Computed properties of V8Cr3W (C2/m)

V8Cr3W was derived from V2Cr (Fmmm; itself a constructed crystal) by replacing 25% of the Cr by W in an ordered pattern.

Method
Structure relaxed by PBEsol in a DFT program. Relaxed separately: the hybrid HSE06 and the machine-learned potential SevenNet-l3i5.

Computing times, on virtual CPUs of a shared AMD EPYC server
Method | k-points | One run
PBEsol | 7×7×6 | 85 s on 1 CPU
r2SCAN | 7×7×6 | 74 s on 1 CPU
HSE06 | 7×7×6 | 78 s on 8 CPUs
SevenNet-l3i5 | n/a | under 1 s on 1 CPU
One run is the wall time to compute the 12-atom cell from scratch, at fixed geometry with those k-points, plus any analysis of its bands, orbitals and charges, which differs between methods.

PBEsol: This metal's shear constants change too much with the k-mesh or smearing to give. The properties listed below are for a state with no moment on Cr. HSE06 tends to make a metal's bands too wide and its moments too large, so a GGA is often nearer to measurement. The density of states is a broadened average over interpolated bands, and can be 20% or more from the value at the Fermi level itself.

Structure
The crystal is monoclinic (C2/m). Its primitive cell in fractional coordinates:
a, b, c = 5.149, 5.149, 6.485 Å; α, β, γ = 74.5°, 105.5°, 110.59°
V 0.1717 0.3383 0.6667
V 0.1692 0.8308 0.6735
V 0.6677 0.3323 0.6738
V 0.6617 0.8283 0.6667
V 0.3323 0.6677 0.3262
V 0.3383 0.1717 0.3333
V 0.8283 0.6617 0.3333
V 0.8308 0.1692 0.3265
W 0 0 0
Cr 0 0.5 0
Cr 0.5 0 0
Cr 0.5 0.5 0

Properties
Property | Method and value
Formation energy (eV/atom) | PBEsol gives −0.030, HSE06 gives 0.214, SevenNet-l3i5 gives −0.071
Volume per atom (Å³) | PBEsol gives 12.68, HSE06 gives 12.79, SevenNet-l3i5 gives 13.10
Bulk modulus (GPa) | PBEsol gives 224, SevenNet-l3i5 gives 204
Density of states within 0.4 eV of E_F (states/eV per atom) | PBEsol gives 1.20, HSE06 gives 0.84

It has no band gap in PBEsol, and the states at the Fermi level are mainly V d and Cr d. It has none in HSE06 either.

Stability
At 0 K, PBEsol finds no imaginary vibration at the zone centre. Its PBEsol energy of mixing from V2Cr and V2W in the Fmmm structure is +10 meV/atom.